Relaxed point defects in TaNbV2O10 (P21/c)

Each is one defect in a periodic cell, named by the atoms that it adds and removes. Nearby atoms may have rearranged, and its site needn't be the most stable one. Unless it was free, the lattice is the bulk crystal's, which may come from another functional.

One interstitial H atom (HNb8O80Ta8V16, charge +1), loosely relaxed in r2SCAN+rVV10:
113
Lattice="0 -10.9072 0 -6.8504 0 -11.8513 6.8637 0 -11.8508" pbc="T T T"
O 0.533 -2.381 -21.794
O 0.463 -7.764 -21.705
Nb -0.457 -9.51 -21.414
Nb -0.561 -4.024 -21.35
O -1.478 -5.736 -21.001
O -1.489 -0.203 -20.99
O 0.524 -9.667 -19.725
O 0.506 -4.24 -19.716
V 1.737 -9.465 -18.497
V 1.726 -4.016 -18.506
O -1.912 -6.614 -18.381
O -1.935 -1.099 -18.352
O 1.584 -7.928 -17.803
O 1.573 -2.479 -17.808
O 1.527 -10.663 -17.313
O 1.552 -5.208 -17.313
V -1.934 -6.964 -16.689
V -1.945 -1.503 -16.673
O -2.551 -3.066 -16.451
O -2.538 -8.522 -16.433
O 3.61 -6.751 -16.31
O 3.597 -1.287 -16.317
O -0.322 -6.855 -16.083
Ta 1.639 -6.809 -16.072
O -0.329 -1.418 -16.077
Ta 1.627 -1.357 -16.075
O -2.918 -5.807 -15.907
O -2.906 -0.367 -15.843
Nb -4.005 -9.629 -15.397
Nb -3.998 -4.167 -15.388
O 1.754 -8.43 -15.068
O -4.928 -7.943 -15.069
O 1.75 -2.976 -15.066
O -4.932 -2.487 -15.071
O 1.699 -5.701 -14.542
O 1.692 -0.249 -14.544
O -2.903 -9.399 -13.787
O -2.899 -3.945 -13.792
O 3.777 -9.621 -13.536
Ta 1.819 -9.536 -13.536
O 3.781 -4.151 -13.545
Ta 1.824 -4.081 -13.533
O -0.148 -9.46 -13.291
O -0.144 -4 -13.284
O 6.003 -5.797 -13.178
O 6.025 -0.339 -13.16
V 5.402 -9.682 -12.961
V 5.393 -4.238 -12.94
V -1.697 -9.62 -12.57
V -1.692 -4.164 -12.565
O -5.409 -7.109 -12.399
O -5.328 -1.636 -12.428
O 1.937 -7.93 -12.309
O 1.956 -2.474 -12.302
O -1.851 -5.71 -11.885
O -1.848 -0.259 -11.883
O 1.866 -10.648 -11.8
O 1.864 -5.197 -11.804
O -1.914 -8.434 -11.373
O -1.909 -2.982 -11.369
O 5.429 -9.256 -11.291
O 5.367 -3.863 -11.257
V 1.714 -6.741 -11.117
V 1.734 -1.283 -11.113
V -5.346 -1.263 -10.772
V -5.392 -6.681 -10.74
O -5.959 -10.564 -10.53
O -5.974 -5.104 -10.532
O 0.162 -6.901 -10.4
O 0.18 -1.45 -10.391
O -3.775 -6.779 -10.154
Ta -1.801 -6.827 -10.158
Ta -1.771 -1.365 -10.154
O -3.755 -1.339 -10.152
O 2.913 -6.944 -9.888
O 2.932 -1.471 -9.881
O -1.691 -10.65 -9.15
O -1.68 -5.2 -9.152
O 4.804 -8.547 -8.619
O -1.728 -7.925 -8.618
O 4.956 -2.961 -8.638
O -1.724 -2.467 -8.618
H 4.134 -9.268 -8.355
Nb 3.985 -6.634 -8.271
Nb 4.056 -1.3 -8.279
O 3.067 -10.384 -7.886
O 2.946 -5.042 -7.831
Ta -1.61 -9.545 -7.61
O 0.36 -9.523 -7.629
Ta -1.637 -4.096 -7.619
O 0.345 -4.012 -7.611
O -3.58 -9.612 -7.374
O -3.596 -4.15 -7.406
O 2.544 -7.806 -7.237
O 2.544 -2.316 -7.249
V 1.964 -9.376 -7.012
V 1.94 -3.888 -7.002
O -1.524 -5.696 -6.394
O -1.52 -0.251 -6.393
O -1.539 -8.429 -5.889
O -1.577 -2.983 -5.887
O 1.973 -9.806 -5.354
O 1.927 -4.287 -5.348
V -1.708 -6.886 -5.194
V -1.725 -1.44 -5.199
O -0.496 -6.649 -3.987
O -0.508 -1.22 -3.982
O 1.521 -10.67 -2.694
O 1.533 -5.223 -2.69
Nb 0.591 -6.902 -2.369
Nb 0.584 -1.444 -2.382
O -0.524 -8.55 -1.972
O -0.502 -3.086 -1.896

One interstitial H atom (HNb8O80Ta8V16, charge -1), loosely relaxed in r2SCAN+rVV10:
113
Lattice="0 -10.9072 0 -6.8504 0 -11.8513 6.8637 0 -11.8508" pbc="T T T"
O 0.285 -2.349 -22.013
O 0.511 -7.754 -21.708
Nb -0.588 -3.881 -21.44
Nb -0.613 -9.4 -21.273
O -1.469 -5.682 -20.9
O -1.442 -0.217 -20.923
O 0.502 -4.076 -19.767
O 0.462 -9.566 -19.622
V 1.782 -9.461 -18.523
V 1.695 -3.983 -18.54
O -1.999 -6.595 -18.302
O -1.992 -1.147 -18.344
O 1.789 -7.91 -17.822
O 1.658 -2.451 -17.807
O 1.42 -5.198 -17.365
O 1.575 -10.638 -17.314
V -1.935 -1.542 -16.671
V -1.956 -7.006 -16.629
O -2.55 -8.563 -16.358
O -2.513 -3.118 -16.407
O 3.617 -6.519 -16.282
O 3.625 -1.254 -16.22
O -0.295 -6.971 -16.123
Ta 1.639 -6.771 -16.124
O -0.304 -1.412 -16.14
Ta 1.666 -1.331 -16.081
O -2.876 -5.853 -15.777
O -2.889 -0.429 -15.806
Nb -4.038 -9.725 -15.354
Nb -4.018 -4.183 -15.405
O 1.89 -8.383 -15.101
O 1.731 -2.958 -15.083
O -4.916 -8.02 -15.001
O -4.925 -2.547 -15.01
O 1.6 -5.688 -14.574
O 1.63 -0.201 -14.56
O -2.928 -9.545 -13.711
O -2.956 -3.985 -13.745
Ta 1.803 -9.48 -13.569
O 3.719 -4.216 -13.628
Ta 1.774 -4.08 -13.557
O 3.749 -9.646 -13.455
O -0.162 -9.232 -13.444
O 5.921 -5.911 -13.257
O -0.191 -3.949 -13.348
O 5.971 -0.394 -13.157
V 5.313 -4.349 -12.983
V 5.393 -9.725 -12.929
V -1.613 -9.595 -12.598
V -1.706 -4.167 -12.572
O -5.446 -7.079 -12.408
O 1.975 -2.462 -12.36
O 1.939 -7.917 -12.296
O -5.413 -1.706 -12.329
O 1.682 -10.636 -11.851
O -1.784 -5.711 -11.874
O -1.439 -0.234 -11.914
O 1.787 -5.179 -11.823
O -1.889 -8.434 -11.384
O -1.875 -2.969 -11.379
O 5.456 -9.315 -11.256
O 5.21 -4.061 -11.301
V 1.745 -1.278 -11.158
V 1.707 -6.724 -11.102
V -5.401 -6.655 -10.743
O -6.007 -5.089 -10.535
V -5.272 -1.091 -10.55
O -3.543 -1.01 -10.501
O -5.885 -10.458 -10.389
O 0.176 -6.922 -10.35
O 0.294 -1.601 -10.298
O -3.759 -6.733 -10.194
Ta -1.668 -1.346 -10.193
Ta -1.804 -6.836 -10.134
O 3.033 -1.37 -10.021
O 2.933 -6.9 -9.915
O -1.509 -10.68 -9.115
O -1.677 -5.209 -9.138
H -5.095 -1.473 -8.99
O 4.848 -2.958 -8.685
O -1.845 -2.465 -8.664
O 4.875 -8.402 -8.641
O -1.776 -7.956 -8.619
Nb 4.041 -6.644 -8.272
Nb 4.02 -1.26 -8.305
O 2.893 -10.518 -7.886
O 2.87 -5.049 -7.872
Ta -1.617 -9.577 -7.58
Ta -1.662 -4.062 -7.619
O 0.298 -3.981 -7.626
O -3.608 -9.737 -7.509
O 0.319 -9.415 -7.504
O -3.62 -4.233 -7.392
O 2.507 -2.345 -7.317
O 2.551 -7.833 -7.214
V 1.971 -9.389 -6.989
V 1.917 -3.908 -7.038
O -1.475 -5.687 -6.407
O -1.495 -0.2 -6.296
O -1.786 -8.405 -5.895
O -1.626 -2.963 -5.901
O 1.971 -4.305 -5.363
O 2.009 -9.838 -5.318
V -1.753 -6.852 -5.205
V -1.689 -1.44 -5.12
O -0.478 -6.774 -4.037
O -0.5 -1.327 -3.926
O 1.493 -5.279 -2.752
O 1.496 -10.756 -2.669
Nb 0.582 -6.946 -2.382
Nb 0.627 -1.554 -2.145
O -0.532 -8.625 -1.965
O -0.541 -3.187 -1.87

One interstitial H atom (HNb8O80Ta8V16, atomic moments summing to 0.5 μB), loosely relaxed in r2SCAN+rVV10:
113
Lattice="0 -10.9072 0 -6.8504 0 -11.8513 6.8637 0 -11.8508" pbc="T T T"
O 0.551 -7.842 -21.783
O 0.516 -2.408 -21.841
Nb -0.585 -9.455 -21.323
Nb -0.591 -4.023 -21.329
O -1.487 -5.713 -20.966
O -1.468 -0.258 -20.992
H 1.681 -1.08 -19.913
O 0.467 -9.633 -19.66
O 0.495 -4.203 -19.691
V 1.738 -9.465 -18.505
V 1.743 -4.021 -18.511
O -1.953 -1.096 -18.359
O -1.96 -6.556 -18.347
O 1.657 -7.915 -17.818
O 1.663 -2.479 -17.801
O 1.555 -10.645 -17.295
O 1.553 -5.209 -17.312
V -1.939 -6.952 -16.672
V -1.941 -1.499 -16.686
O -2.543 -8.516 -16.43
O -2.555 -3.06 -16.44
O 3.624 -6.701 -16.272
O 3.621 -1.243 -16.268
O -0.306 -6.881 -16.108
Ta 1.651 -6.816 -16.079
O -0.306 -1.434 -16.131
Ta 1.649 -1.357 -16.078
O -2.885 -5.81 -15.827
O -2.878 -0.352 -15.837
Nb -4.01 -9.627 -15.409
Nb -4.011 -4.171 -15.41
O 1.779 -8.455 -15.105
O -4.926 -7.938 -15.084
O 1.776 -2.992 -15.095
O -4.928 -2.486 -15.063
O 1.676 -5.722 -14.535
O 1.659 -0.269 -14.527
O -2.942 -9.419 -13.758
O -2.939 -3.952 -13.762
Ta 1.799 -4.085 -13.551
O 3.753 -9.608 -13.526
Ta 1.796 -9.537 -13.549
O 3.757 -4.161 -13.538
O -0.174 -9.404 -13.362
O -0.175 -3.984 -13.381
O 5.997 -5.788 -13.208
O 5.983 -0.327 -13.209
V 5.379 -9.677 -12.948
V 5.375 -4.234 -12.94
V -1.69 -9.618 -12.584
V -1.688 -4.169 -12.592
O -5.373 -7.07 -12.445
O -5.375 -1.546 -12.447
O 1.912 -7.918 -12.338
O 1.894 -2.466 -12.338
O -1.782 -5.723 -11.907
O -1.757 -0.268 -11.906
O 1.801 -10.64 -11.81
O 1.804 -5.184 -11.812
O -1.885 -8.449 -11.367
O -1.85 -2.992 -11.379
O 5.389 -9.306 -11.264
O 5.336 -3.895 -11.254
V 1.714 -6.739 -11.129
V 1.715 -1.287 -11.125
V -5.368 -6.687 -10.767
V -5.368 -1.229 -10.756
O -5.963 -10.585 -10.453
O -5.995 -5.135 -10.513
O 0.191 -6.932 -10.364
O 0.201 -1.477 -10.334
Ta -1.78 -6.821 -10.165
O -3.739 -6.746 -10.194
Ta -1.768 -1.372 -10.164
O -3.726 -1.326 -10.224
O 2.961 -1.494 -9.953
O 2.95 -6.941 -9.942
O -1.664 -10.645 -9.173
O -1.652 -5.19 -9.174
O 4.92 -8.433 -8.631
O -1.748 -7.913 -8.618
O 4.934 -2.976 -8.625
O -1.769 -2.462 -8.617
Nb 4.011 -6.742 -8.284
Nb 4.033 -1.281 -8.302
O 2.901 -10.558 -7.878
O 2.89 -5.105 -7.859
Ta -1.637 -9.547 -7.629
O 0.324 -9.487 -7.593
Ta -1.631 -4.094 -7.628
O 0.324 -4.013 -7.604
O -3.609 -9.638 -7.446
O -3.607 -4.208 -7.444
O 2.557 -7.855 -7.262
O 2.567 -2.391 -7.275
V 1.952 -9.421 -7.026
V 1.951 -3.949 -7.025
O -1.537 -5.711 -6.414
O -1.548 -0.256 -6.412
O -1.632 -8.446 -5.889
O -1.641 -2.991 -5.891
O 1.975 -9.82 -5.354
O 1.957 -4.339 -5.345
V -1.724 -6.891 -5.204
V -1.73 -1.437 -5.205
O -0.482 -6.683 -4.028
O -0.482 -1.238 -4.032
O 1.492 -10.658 -2.73
O 1.502 -5.211 -2.716
Nb 0.591 -6.899 -2.381
Nb 0.586 -1.441 -2.38
O -0.534 -8.529 -1.932
O -0.529 -3.065 -1.89
